Relaxed structures from a DFT study of these cases:
- a single W adatom on bare monoclinic HfO2(-111)
- a 2-atom W cluster on bare monoclinic HfO2(-111)
- a 3-atom W cluster on bare monoclinic HfO2(-111)
- a 4-atom W cluster on bare monoclinic HfO2(-111)
- a 5-atom W cluster on bare monoclinic HfO2(-111)
- a 6-atom W cluster on bare monoclinic HfO2(-111)

They can include metastable forms and reference structures, such as a clean host or a free molecule. Learned potentials proposed many of the starting structures, and made any amorphous part.

A slab (Hf36O72W2), relaxed in r2SCAN+rVV10 with the first 36 atoms held:
110
Lattice="11.8704 0 0 -4.9449 11.0328 0 0 0 27.3" pbc="T T F"
O 7.924 3.174 2
O 2.319 6.852 2
O -3.286 10.529 2
O 10.59 0.416 2.448
O 4.985 4.093 2.448
O -0.62 7.771 2.448
O 4.385 0.5 2.553
O -1.22 4.177 2.553
O 5.045 7.855 2.553
O 8.164 0.628 2.949
Hf 9.442 2.306 2.904
O 2.559 4.306 2.949
Hf 3.837 5.984 2.904
O -3.046 7.983 2.949
Hf -1.768 9.662 2.904
O 1.771 1.988 3.136
O 8.036 5.665 3.136
O 2.431 9.343 3.136
Hf 3.79 2.556 3.16
Hf -1.815 6.234 3.16
Hf 4.451 9.911 3.16
Hf 6.25 0.095 3.445
Hf 0.579 0.316 3.425
Hf 0.645 3.772 3.445
Hf 6.844 3.994 3.425
Hf 6.91 7.45 3.445
Hf 1.239 7.671 3.425
O 5.826 2.098 3.943
O 0.221 5.776 3.943
O 6.486 9.454 3.943
O -0.571 2.208 4.154
O 5.695 5.886 4.154
O 0.09 9.564 4.154
O 8.513 3.06 4.492
O 2.908 6.738 4.492
O -2.697 10.416 4.492
O 3.726 2.875 5.124
O -1.87 6.565 5.135
O 4.389 10.247 5.133
O 6.634 0.158 5.503
O 1.023 3.858 5.49
O 7.296 7.529 5.504
O 0.23 0.263 5.729
O 6.493 3.943 5.731
O 0.894 7.625 5.731
Hf 5.506 2.019 6.042
Hf -0.128 5.697 6.032
Hf 6.129 9.388 6.043
O -1.39 4.111 6.231
O 4.877 7.78 6.205
O 4.228 0.425 6.263
Hf -0.28 2.24 6.271
Hf 5.98 5.91 6.27
Hf 0.372 9.591 6.279
Hf 8.526 3.513 6.523
O 4.024 5.36 6.549
Hf 2.936 7.21 6.478
O -1.583 9.026 6.544
Hf -2.677 10.89 6.488
O 9.662 1.677 6.575
Hf 2.761 3.757 6.725
Hf -2.842 7.431 6.743
Hf 8.391 0.104 6.772
O 1.76 1.833 7.049
O 8.036 5.505 7.057
O 2.424 9.196 7.082
O 7.231 1.915 7.262
O 1.604 5.592 7.275
O -3.99 9.279 7.288
O 4.502 2.954 7.59
O 5.18 10.237 7.645
O -1.066 6.598 7.651
O -0.251 2.725 8.286
O 6.001 6.345 8.288
O 0.348 9.889 8.334
O 3.19 7.227 8.585
O -2.381 10.911 8.62
O 8.813 3.556 8.669
O 2.425 3.677 8.832
O -3.172 7.356 8.837
O 3.133 11.028 8.852
Hf 7.683 5.422 9.34
Hf 2.008 5.687 9.325
Hf 2.134 9.086 9.277
Hf -3.61 9.344 9.337
O 5.556 1.395 9.447
Hf 1.374 1.789 9.368
Hf 7.57 1.978 9.486
Hf 4.441 3.194 9.563
O 6.438 3.762 9.642
Hf -1.131 6.935 9.618
O 0.228 0.09 9.68
Hf 5.142 10.462 9.7
Hf -1.172 3.554 9.843
O 0.098 5.195 9.807
O 0.915 7.505 9.765
O 6.371 8.774 9.843
Hf -0.606 10.835 9.801
Hf 5.078 7.065 9.887
O 3.859 5.28 10.219
O 3.251 1.664 10.344
O 9.583 1.73 10.298
O -2.317 5.402 10.32
O 3.929 8.882 10.285
O -1.731 8.97 10.254
O 0.335 2.659 10.779
O 6.615 6.239 10.782
O 1.136 10.146 10.841
W 6.861 0.641 11.92
W 9.02 0.871 12.041

A slab (Hf36O72W2), relaxed in r2SCAN+rVV10 with the first 36 atoms held:
110
Lattice="11.8704 0 0 -4.9449 11.0328 0 0 0 27.3" pbc="T T F"
O 7.924 3.174 2
O 2.319 6.852 2
O -3.286 10.529 2
O 10.59 0.416 2.448
O 4.985 4.093 2.448
O -0.62 7.771 2.448
O 4.385 0.5 2.553
O -1.22 4.177 2.553
O 5.045 7.855 2.553
O 8.164 0.628 2.949
Hf 9.442 2.306 2.904
O 2.559 4.306 2.949
Hf 3.837 5.984 2.904
O -3.046 7.983 2.949
Hf -1.768 9.662 2.904
O 1.771 1.988 3.136
O 8.036 5.665 3.136
O 2.431 9.343 3.136
Hf 3.79 2.556 3.16
Hf -1.815 6.234 3.16
Hf 4.451 9.911 3.16
Hf 6.25 0.095 3.445
Hf 0.579 0.316 3.425
Hf 0.645 3.772 3.445
Hf 6.844 3.994 3.425
Hf 6.91 7.45 3.445
Hf 1.239 7.671 3.425
O 5.826 2.098 3.943
O 0.221 5.776 3.943
O 6.486 9.454 3.943
O -0.571 2.208 4.154
O 5.695 5.886 4.154
O 0.09 9.564 4.154
O 8.513 3.06 4.492
O 2.908 6.738 4.492
O -2.697 10.416 4.492
O 3.722 2.885 5.14
O -1.86 6.58 5.119
O 4.395 10.247 5.131
O 6.638 0.176 5.502
O 1.038 3.846 5.503
O 7.294 7.537 5.497
O 0.234 0.277 5.733
O 6.502 3.951 5.734
O 0.881 7.617 5.743
Hf -0.094 5.691 6.038
Hf 6.143 9.38 6.027
Hf 5.463 2.045 6.054
O 4.212 0.432 6.196
O -1.396 4.108 6.176
O 4.889 7.783 6.231
Hf -0.282 2.251 6.269
Hf 5.953 5.927 6.31
Hf 0.387 9.597 6.276
Hf 8.54 3.526 6.466
O 4.029 5.345 6.507
Hf 2.923 7.194 6.508
Hf -2.667 10.907 6.5
O 9.64 1.678 6.58
O -1.558 9.032 6.584
Hf 8.364 0.078 6.736
Hf -2.823 7.456 6.694
Hf 2.793 3.77 6.792
O 8.03 5.529 7.028
O 1.751 1.846 7.089
O 2.436 9.184 7.058
O 7.22 1.927 7.286
O 1.619 5.588 7.283
O -3.998 9.279 7.267
O -1.141 6.511 7.622
O 5.183 10.261 7.632
O 4.553 2.925 7.664
O -0.271 2.769 8.284
O 0.423 10.117 8.27
O 5.933 6.234 8.377
O 8.767 3.595 8.599
O 3.332 7.165 8.579
O -2.395 10.889 8.601
O 8.034 0.016 8.829
O -3.194 7.361 8.797
O 2.476 3.715 8.898
Hf 7.764 5.456 9.173
Hf 1.391 1.786 9.338
Hf 7.613 1.986 9.335
Hf 2.073 9.13 9.346
Hf -3.626 9.353 9.315
Hf 1.977 5.734 9.445
O 0.815 7.518 9.356
O 0.219 0.119 9.632
Hf -1.147 6.927 9.574
Hf 5.129 10.604 9.59
O 5.716 1.43 9.832
Hf 4.399 3.073 9.774
O 6.33 8.817 9.838
Hf -1.187 3.497 9.881
O 0.08 5.21 9.918
Hf -0.541 10.773 9.865
O 6.604 3.817 9.963
Hf 4.949 7.204 10
O 9.481 1.635 10.2
O -1.751 8.936 10.203
O 3.213 1.548 10.341
O -2.345 5.364 10.282
O 3.937 9.114 10.292
O 0.323 2.626 10.771
O 6.769 6.37 10.778
O 0.971 9.892 10.771
O 3.036 6.64 11.016
W 6.001 4.817 11.716
W 3.785 4.994 11.801

A slab (Hf36O72W2), relaxed in PBEsol with the first 36 atoms held:
110
Lattice="11.8704 0 0 -4.9449 11.0328 0 0 0 27.3" pbc="T T F"
O 7.924 3.174 2
O 2.319 6.852 2
O -3.286 10.529 2
O 10.59 0.416 2.448
O 4.985 4.093 2.448
O -0.62 7.771 2.448
O 4.385 0.5 2.553
O -1.22 4.177 2.553
O 5.045 7.855 2.553
O 8.164 0.628 2.949
Hf 9.442 2.306 2.904
O 2.559 4.306 2.949
Hf 3.837 5.984 2.904
O -3.046 7.983 2.949
Hf -1.768 9.662 2.904
O 1.771 1.988 3.136
O 8.036 5.665 3.136
O 2.431 9.343 3.136
Hf 3.79 2.556 3.16
Hf -1.815 6.234 3.16
Hf 4.451 9.911 3.16
Hf 6.25 0.095 3.445
Hf 0.579 0.316 3.425
Hf 0.645 3.772 3.445
Hf 6.844 3.994 3.425
Hf 6.91 7.45 3.445
Hf 1.239 7.671 3.425
O 5.826 2.098 3.943
O 0.221 5.776 3.943
O 6.486 9.454 3.943
O -0.571 2.208 4.154
O 5.695 5.886 4.154
O 0.09 9.564 4.154
O 8.513 3.06 4.492
O 2.908 6.738 4.492
O -2.697 10.416 4.492
O 3.732 2.879 5.124
O -1.876 6.558 5.13
O 4.394 10.241 5.133
O 6.632 0.171 5.504
O 1.019 3.847 5.493
O 7.293 7.542 5.496
O 0.223 0.26 5.72
O 6.497 3.941 5.728
O 0.885 7.616 5.729
Hf 5.46 2.03 6.05
Hf -0.106 5.69 6.031
Hf 6.134 9.374 6.027
O 4.214 0.414 6.213
O -1.387 4.1 6.246
O 4.868 7.789 6.218
Hf -0.296 2.24 6.262
Hf 5.989 5.923 6.266
Hf 0.378 9.59 6.273
Hf 8.525 3.529 6.495
Hf 2.915 7.19 6.514
Hf -2.675 10.883 6.477
O 9.629 1.668 6.553
O 4.057 5.365 6.568
O -1.578 9.032 6.572
Hf 8.365 0.076 6.745
Hf 2.797 3.785 6.744
Hf -2.84 7.431 6.744
O 1.735 1.837 7.026
O 8.023 5.51 7.052
O 2.424 9.18 7.051
O 7.22 1.913 7.281
O 1.621 5.589 7.262
O -3.99 9.286 7.281
O 4.509 2.879 7.638
O -1.101 6.585 7.617
O 5.189 10.266 7.646
O -0.318 2.593 8.334
O 6.029 6.437 8.268
O 0.391 9.996 8.302
O 8.805 3.556 8.623
O -2.414 10.98 8.618
O 3.17 7.237 8.664
O 2.431 3.633 8.768
O -3.181 7.363 8.84
O 3.075 11.017 8.833
Hf 1.395 1.745 9.197
Hf 7.579 1.986 9.329
Hf 2.082 9.073 9.326
Hf -3.6 9.383 9.323
Hf 7.628 5.456 9.353
Hf 1.965 5.628 9.449
Hf -1.162 6.865 9.584
Hf 5.114 10.6 9.611
O 0.22 0.144 9.74
Hf 4.468 3.148 9.741
O 6.485 3.761 9.674
O -0.006 5.083 9.65
O 0.841 7.417 9.674
O 5.675 1.414 9.83
Hf 5.085 7.21 9.831
O 6.366 8.86 9.811
Hf -1.287 3.485 9.861
Hf -0.497 10.718 9.923
O 4.002 5.287 10.051
O 9.448 1.601 10.235
O -1.75 8.961 10.216
O -2.375 5.341 10.328
O 3.947 9.058 10.309
O 3.254 1.483 10.551
O 6.561 6.302 10.772
O 1.02 9.886 10.796
O 0.278 2.744 10.935
W 2.143 2.837 11.642
W 3.312 4.655 11.928

A slab (Hf36O72W2), relaxed in rev-vdW-DF2 with the first 36 atoms held:
110
Lattice="11.8704 0 0 -4.9449 11.0328 0 0 0 27.3" pbc="T T F"
O 7.924 3.174 2
O 2.319 6.852 2
O -3.286 10.529 2
O 10.59 0.416 2.448
O 4.985 4.093 2.448
O -0.62 7.771 2.448
O 4.385 0.5 2.553
O -1.22 4.177 2.553
O 5.045 7.855 2.553
O 8.164 0.628 2.949
Hf 9.442 2.306 2.904
O 2.559 4.306 2.949
Hf 3.837 5.984 2.904
O -3.046 7.983 2.949
Hf -1.768 9.662 2.904
O 1.771 1.988 3.136
O 8.036 5.665 3.136
O 2.431 9.343 3.136
Hf 3.79 2.556 3.16
Hf -1.815 6.234 3.16
Hf 4.451 9.911 3.16
Hf 6.25 0.095 3.445
Hf 0.579 0.316 3.425
Hf 0.645 3.772 3.445
Hf 6.844 3.994 3.425
Hf 6.91 7.45 3.445
Hf 1.239 7.671 3.425
O 5.826 2.098 3.943
O 0.221 5.776 3.943
O 6.486 9.454 3.943
O -0.571 2.208 4.154
O 5.695 5.886 4.154
O 0.09 9.564 4.154
O 8.513 3.06 4.492
O 2.908 6.738 4.492
O -2.697 10.416 4.492
O 3.726 2.884 5.14
O -1.88 6.558 5.145
O 4.391 10.242 5.148
O 6.636 0.172 5.518
O 1.025 3.846 5.508
O 7.297 7.544 5.51
O 0.222 0.259 5.741
O 6.492 3.938 5.749
O 0.881 7.615 5.75
Hf 6.135 9.376 6.049
Hf 5.461 2.034 6.071
Hf -0.105 5.692 6.054
O 4.211 0.414 6.233
O 4.866 7.787 6.241
Hf -0.296 2.24 6.288
O -1.388 4.099 6.272
Hf 5.989 5.923 6.29
Hf 0.377 9.59 6.298
Hf 8.522 3.523 6.516
Hf 2.913 7.183 6.535
Hf -2.677 10.877 6.498
O 9.626 1.663 6.57
O 4.055 5.357 6.591
O -1.581 9.027 6.588
Hf 8.363 0.067 6.774
Hf 2.793 3.773 6.779
Hf -2.842 7.421 6.772
O 1.738 1.835 7.061
O 8.023 5.506 7.077
O 2.424 9.176 7.081
O 7.212 1.907 7.32
O 1.614 5.582 7.301
O -3.997 9.279 7.32
O 4.515 2.872 7.683
O -1.094 6.582 7.659
O 5.194 10.261 7.691
O 6.019 6.422 8.313
O 0.38 9.98 8.346
O -0.327 2.573 8.377
O 8.805 3.552 8.659
O 3.173 7.233 8.701
O -2.41 10.971 8.653
O 2.434 3.627 8.829
O -3.183 7.352 8.884
O 3.072 11.009 8.877
Hf 1.396 1.738 9.255
Hf 7.568 1.979 9.38
Hf 7.626 5.452 9.41
Hf 2.079 9.071 9.382
Hf -3.603 9.374 9.376
Hf 1.964 5.625 9.509
Hf -1.165 6.855 9.642
O 6.476 3.759 9.727
O -0.009 5.067 9.688
O 0.838 7.414 9.746
Hf 5.112 10.594 9.672
O 0.222 0.137 9.816
Hf 4.455 3.147 9.802
O 5.666 1.406 9.885
Hf -1.297 3.472 9.921
Hf 5.076 7.199 9.89
O 6.361 8.848 9.856
Hf -0.507 10.709 9.984
O 3.997 5.282 10.126
O 9.434 1.594 10.31
O -1.761 8.951 10.294
O -2.38 5.331 10.408
O 3.939 9.05 10.388
O 3.24 1.464 10.612
O 6.567 6.302 10.841
O 1.022 9.886 10.864
O 0.268 2.729 11.001
W 2.126 2.811 11.748
W 3.276 4.652 12.028

A slab (Hf36O72W3), relaxed in r2SCAN+rVV10 with the first 36 atoms held:
111
Lattice="11.8704 0 0 -4.9449 11.0328 0 0 0 27.3" pbc="T T F"
O 7.924 3.174 2
O 2.319 6.852 2
O -3.286 10.529 2
O 10.59 0.416 2.448
O 4.985 4.093 2.448
O -0.62 7.771 2.448
O 4.385 0.5 2.553
O -1.22 4.177 2.553
O 5.045 7.855 2.553
O 8.164 0.628 2.949
Hf 9.442 2.306 2.904
O 2.559 4.306 2.949
Hf 3.837 5.984 2.904
O -3.046 7.983 2.949
Hf -1.768 9.662 2.904
O 1.771 1.988 3.136
O 8.036 5.665 3.136
O 2.431 9.343 3.136
Hf 3.79 2.556 3.16
Hf -1.815 6.234 3.16
Hf 4.451 9.911 3.16
Hf 6.25 0.095 3.445
Hf 0.579 0.316 3.425
Hf 0.645 3.772 3.445
Hf 6.844 3.994 3.425
Hf 6.91 7.45 3.445
Hf 1.239 7.671 3.425
O 5.826 2.098 3.943
O 0.221 5.776 3.943
O 6.486 9.454 3.943
O -0.571 2.208 4.154
O 5.695 5.886 4.154
O 0.09 9.564 4.154
O 8.513 3.06 4.492
O 2.908 6.738 4.492
O -2.697 10.416 4.492
O 3.732 2.895 5.133
O -1.875 6.586 5.135
O 4.406 10.247 5.125
O 6.639 0.179 5.492
O 1.03 3.84 5.497
O 7.304 7.539 5.506
O 0.235 0.267 5.733
O 6.492 3.951 5.736
O 0.885 7.627 5.734
Hf 5.483 2.029 6.025
Hf 6.159 9.369 6.028
Hf -0.131 5.712 6.061
O 4.215 0.43 6.182
O -1.396 4.108 6.185
O 4.88 7.785 6.207
Hf -0.28 2.245 6.264
Hf 5.982 5.935 6.311
Hf 0.366 9.594 6.266
Hf 8.531 3.56 6.492
Hf 2.931 7.183 6.485
Hf -2.667 10.899 6.5
O 9.643 1.683 6.566
O 4.039 5.339 6.57
O -1.56 9.034 6.599
Hf 8.387 0.105 6.702
Hf 2.761 3.763 6.747
Hf -2.814 7.415 6.776
O 2.444 9.187 7.022
O 1.761 1.842 7.068
O 8.012 5.53 7.065
O 1.614 5.593 7.243
O 7.211 1.925 7.265
O -3.983 9.28 7.289
O 5.192 10.263 7.625
O 4.525 2.864 7.65
O -1.115 6.536 7.675
O -0.265 2.733 8.275
O 5.949 6.356 8.34
O 0.443 10.114 8.281
O 8.806 3.543 8.589
O 3.278 7.249 8.61
O -2.346 10.927 8.615
O 8.042 0.022 8.79
O 2.468 3.699 8.852
O -3.21 7.369 8.89
Hf 2.192 9.134 9.192
Hf 7.6 1.998 9.313
Hf -3.61 9.383 9.331
Hf 1.417 1.829 9.36
Hf 7.6 5.478 9.383
Hf 2.036 5.693 9.385
O 0.833 7.52 9.439
O 0.246 0.158 9.616
Hf 4.492 3.149 9.623
Hf 5.159 10.638 9.58
O 6.492 3.75 9.69
Hf -1.232 6.927 9.748
Hf -1.268 3.441 9.831
O 0.06 5.144 9.848
O 5.723 1.395 9.884
O 6.359 8.88 9.875
Hf -0.544 10.78 9.856
Hf 5.039 7.241 9.983
O 9.47 1.618 10.214
O -1.762 9.01 10.242
O 3.274 1.642 10.335
O 4.015 5.131 10.339
O 9.49 5.287 10.322
O 3.953 9.162 10.271
O 0.308 2.66 10.777
O 6.603 6.339 10.819
O 0.969 9.744 10.812
W 1.233 7.675 11.525
W 0.457 5.588 11.898
W 2.893 5.896 11.947

A slab (Hf36O72W3), relaxed in r2SCAN+rVV10 with the first 36 atoms held:
111
Lattice="11.8704 0 0 -4.9449 11.0328 0 0 0 27.3" pbc="T T F"
O 7.924 3.174 2
O 2.319 6.852 2
O -3.286 10.529 2
O 10.59 0.416 2.448
O 4.985 4.093 2.448
O -0.62 7.771 2.448
O 4.385 0.5 2.553
O -1.22 4.177 2.553
O 5.045 7.855 2.553
O 8.164 0.628 2.949
Hf 9.442 2.306 2.904
O 2.559 4.306 2.949
Hf 3.837 5.984 2.904
O -3.046 7.983 2.949
Hf -1.768 9.662 2.904
O 1.771 1.988 3.136
O 8.036 5.665 3.136
O 2.431 9.343 3.136
Hf 3.79 2.556 3.16
Hf -1.815 6.234 3.16
Hf 4.451 9.911 3.16
Hf 6.25 0.095 3.445
Hf 0.579 0.316 3.425
Hf 0.645 3.772 3.445
Hf 6.844 3.994 3.425
Hf 6.91 7.45 3.445
Hf 1.239 7.671 3.425
O 5.826 2.098 3.943
O 0.221 5.776 3.943
O 6.486 9.454 3.943
O -0.571 2.208 4.154
O 5.695 5.886 4.154
O 0.09 9.564 4.154
O 8.513 3.06 4.492
O 2.908 6.738 4.492
O -2.697 10.416 4.492
O 3.727 2.893 5.128
O -1.86 6.567 5.128
O 4.39 10.26 5.136
O 6.635 0.157 5.509
O 1.041 3.862 5.501
O 7.296 7.533 5.489
O 0.226 0.265 5.735
O 6.488 3.954 5.728
O 0.898 7.624 5.734
Hf -0.108 5.689 6.033
Hf 6.134 9.385 6.026
Hf 5.488 2.033 6.069
O 4.223 0.415 6.242
O -1.392 4.114 6.182
O 4.871 7.785 6.181
Hf -0.279 2.256 6.274
Hf 5.969 5.922 6.268
Hf 0.376 9.596 6.287
Hf 8.529 3.51 6.484
Hf 2.934 7.221 6.49
O -1.581 9.023 6.532
Hf -2.678 10.89 6.486
O 9.663 1.673 6.582
O 4.04 5.368 6.599
Hf -2.825 7.449 6.706
Hf 8.365 0.11 6.767
Hf 2.799 3.741 6.772
O 8.03 5.517 7.017
O 1.75 1.833 7.058
O 2.42 9.199 7.086
O 7.246 1.937 7.245
O 1.624 5.614 7.293
O -4.01 9.252 7.274
O 4.48 2.87 7.628
O -1.064 6.588 7.644
O 5.176 10.214 7.653
O -0.25 2.787 8.273
O 6.045 6.452 8.297
O 0.335 9.887 8.343
O 8.856 3.654 8.617
O 3.239 7.281 8.624
O -2.409 10.846 8.573
O -3.159 7.346 8.81
O 2.427 3.691 8.886
O 3.092 11.022 8.857
Hf 7.797 5.455 9.196
Hf 1.35 1.772 9.316
Hf 2.005 5.706 9.34
Hf 2.112 9.142 9.326
Hf -3.635 9.318 9.325
O 6.373 3.844 9.444
Hf 7.715 2.047 9.459
O 0.222 0.067 9.616
O 5.635 1.353 9.555
Hf -1.097 6.92 9.613
Hf 5.133 10.555 9.615
Hf 4.384 3.18 9.735
O 0.099 5.179 9.832
O 0.922 7.508 9.772
Hf -0.687 10.773 9.834
Hf -1.184 3.486 9.895
Hf 5.064 7.093 9.883
O 6.389 8.741 9.946
O 9.689 1.541 10.047
O 3.173 1.558 10.236
O 3.833 5.361 10.244
O -2.309 5.435 10.331
O -1.765 8.95 10.26
O 3.937 9.002 10.348
O 0.343 2.615 10.775
O 6.593 5.987 10.83
O 1.071 10.156 10.87
W 6.261 1.099 11.5
W 6.767 3.924 11.493
W 5.118 2.829 12.539

A slab (Hf36O72W3), relaxed in r2SCAN+rVV10 with the first 36 atoms held:
111
Lattice="11.8704 0 0 -4.9449 11.0328 0 0 0 27.3" pbc="T T F"
O 7.924 3.174 2
O 2.319 6.852 2
O -3.286 10.529 2
O 10.59 0.416 2.448
O 4.985 4.093 2.448
O -0.62 7.771 2.448
O 4.385 0.5 2.553
O -1.22 4.177 2.553
O 5.045 7.855 2.553
O 8.164 0.628 2.949
Hf 9.442 2.306 2.904
O 2.559 4.306 2.949
Hf 3.837 5.984 2.904
O -3.046 7.983 2.949
Hf -1.768 9.662 2.904
O 1.771 1.988 3.136
O 8.036 5.665 3.136
O 2.431 9.343 3.136
Hf 3.79 2.556 3.16
Hf -1.815 6.234 3.16
Hf 4.451 9.911 3.16
Hf 6.25 0.095 3.445
Hf 0.579 0.316 3.425
Hf 0.645 3.772 3.445
Hf 6.844 3.994 3.425
Hf 6.91 7.45 3.445
Hf 1.239 7.671 3.425
O 5.826 2.098 3.943
O 0.221 5.776 3.943
O 6.486 9.454 3.943
O -0.571 2.208 4.154
O 5.695 5.886 4.154
O 0.09 9.564 4.154
O 8.513 3.06 4.492
O 2.908 6.738 4.492
O -2.697 10.416 4.492
O 3.734 2.901 5.133
O -1.878 6.587 5.129
O 4.404 10.245 5.132
O 6.639 0.177 5.494
O 1.024 3.825 5.498
O 7.309 7.542 5.504
O 0.24 0.269 5.729
O 6.492 3.945 5.735
O 0.883 7.642 5.725
Hf 5.478 2.026 6.032
Hf 6.163 9.369 6.031
Hf -0.134 5.714 6.058
O 4.212 0.432 6.184
O -1.391 4.095 6.217
O 4.883 7.792 6.19
Hf -0.285 2.236 6.266
Hf 5.989 5.933 6.283
Hf 0.374 9.599 6.287
O 9.626 1.672 6.545
Hf 8.528 3.542 6.482
Hf 2.929 7.208 6.475
Hf -2.669 10.904 6.497
O 4.059 5.35 6.593
O -1.557 9.046 6.62
Hf 8.38 0.085 6.723
Hf 2.765 3.774 6.74
Hf -2.804 7.418 6.787
O 2.435 9.191 7.042
O 1.755 1.85 7.091
O 8.016 5.519 7.063
O 1.639 5.613 7.184
O 7.197 1.899 7.277
O -3.975 9.292 7.294
O -1.135 6.519 7.643
O 5.207 10.271 7.641
O 4.519 2.865 7.662
O -0.311 2.593 8.307
O 6.01 6.431 8.297
O 0.457 10.159 8.307
O 8.777 3.52 8.571
O 3.287 7.295 8.606
O -2.37 10.968 8.623
O 8.052 0.005 8.831
O 2.448 3.71 8.836
O -3.181 7.371 8.909
Hf 7.56 1.979 9.321
Hf 2.068 5.732 9.341
O 0.783 7.542 9.307
Hf 2.194 9.112 9.276
Hf -3.589 9.392 9.344
Hf 1.416 1.842 9.376
Hf 7.638 5.471 9.353
Hf 4.466 3.223 9.633
O 6.479 3.774 9.633
O 0.08 5.07 9.627
Hf 5.174 10.621 9.601
O 0.266 0.183 9.769
Hf -1.349 3.408 9.788
Hf -1.177 6.865 9.756
O 6.382 8.872 9.824
Hf -0.574 10.824 9.849
O 5.707 1.427 9.945
Hf 5.088 7.202 9.9
O 9.445 1.627 10.244
O 4.035 5.237 10.204
O 3.252 1.685 10.338
O 9.497 5.214 10.319
O -1.776 9.064 10.275
O 4.005 9.127 10.308
O 6.612 6.315 10.791
O 0.312 2.855 10.856
O 0.899 9.748 10.872
W 0.823 7.754 11.405
W 0.461 5.015 11.681
W 2.409 6.01 11.959

A slab (Hf36O72W3, net moment 2 μB), relaxed in r2SCAN+rVV10 with the first 36 atoms held:
111
Lattice="11.8704 0 0 -4.9449 11.0328 0 0 0 27.3" pbc="T T F"
O 7.924 3.174 2
O 2.319 6.852 2
O -3.286 10.529 2
O 10.59 0.416 2.448
O 4.985 4.093 2.448
O -0.62 7.771 2.448
O 4.385 0.5 2.553
O -1.22 4.177 2.553
O 5.045 7.855 2.553
O 8.164 0.628 2.949
Hf 9.442 2.306 2.904
O 2.559 4.306 2.949
Hf 3.837 5.984 2.904
O -3.046 7.983 2.949
Hf -1.768 9.662 2.904
O 1.771 1.988 3.136
O 8.036 5.665 3.136
O 2.431 9.343 3.136
Hf 3.79 2.556 3.16
Hf -1.815 6.234 3.16
Hf 4.451 9.911 3.16
Hf 6.25 0.095 3.445
Hf 0.579 0.316 3.425
Hf 0.645 3.772 3.445
Hf 6.844 3.994 3.425
Hf 6.91 7.45 3.445
Hf 1.239 7.671 3.425
O 5.826 2.098 3.943
O 0.221 5.776 3.943
O 6.486 9.454 3.943
O -0.571 2.208 4.154
O 5.695 5.886 4.154
O 0.09 9.564 4.154
O 8.513 3.06 4.492
O 2.908 6.738 4.492
O -2.697 10.416 4.492
O 3.722 2.877 5.129
O -1.865 6.567 5.134
O 4.39 10.257 5.126
O 6.635 0.157 5.5
O 1.031 3.854 5.494
O 7.297 7.539 5.501
O 0.236 0.271 5.737
O 6.483 3.948 5.725
O 0.887 7.614 5.729
Hf 5.508 2.019 6.042
Hf -0.124 5.693 6.034
Hf 6.133 9.39 6.031
O 4.234 0.417 6.25
O -1.398 4.115 6.222
O 4.874 7.775 6.187
Hf -0.279 2.253 6.291
Hf 5.976 5.917 6.272
Hf 0.373 9.591 6.275
Hf 8.513 3.519 6.506
Hf 2.938 7.2 6.473
Hf -2.667 10.883 6.494
O 9.67 1.69 6.583
O 4.025 5.347 6.569
O -1.574 9.021 6.56
Hf 2.759 3.745 6.744
Hf -2.842 7.431 6.735
Hf 8.386 0.12 6.767
O 8.022 5.521 7.037
O 2.407 9.182 7.05
O 1.779 1.811 7.08
O 7.242 1.931 7.234
O 1.61 5.591 7.288
O -3.981 9.292 7.284
O 4.489 2.908 7.607
O 5.147 10.204 7.611
O -1.063 6.578 7.658
O -0.113 2.859 8.266
O 5.997 6.368 8.294
O 0.348 9.919 8.351
O 3.21 7.248 8.591
O -2.349 10.93 8.645
O 8.782 3.638 8.659
O -3.166 7.374 8.82
O 3.048 10.981 8.828
O 2.433 3.674 8.869
Hf 2.13 9.071 9.224
Hf 1.376 1.759 9.345
Hf 7.665 5.444 9.328
Hf 2.011 5.687 9.334
Hf -3.583 9.345 9.334
O 9.832 1.547 9.527
Hf 7.636 1.996 9.522
O 0.261 0.063 9.647
O 5.605 1.43 9.585
Hf 4.455 3.197 9.574
O 6.426 3.788 9.568
Hf -1.119 6.966 9.619
Hf 5.13 10.441 9.637
O 0.911 7.504 9.737
Hf -1.266 3.651 9.752
O 6.376 8.756 9.818
O 0.127 5.185 9.9
Hf 5.08 7.074 9.908
Hf -0.529 10.851 9.868
O 3.856 5.293 10.237
O -2.323 5.465 10.291
O -1.703 8.97 10.27
O 3.226 1.669 10.359
O 3.879 8.899 10.38
O 6.599 6.226 10.803
O 0.07 2.45 10.872
O 1.252 10.159 10.852
W 10.109 1.531 11.504
W 2.921 10.973 11.816
W 8.015 2.168 12.32
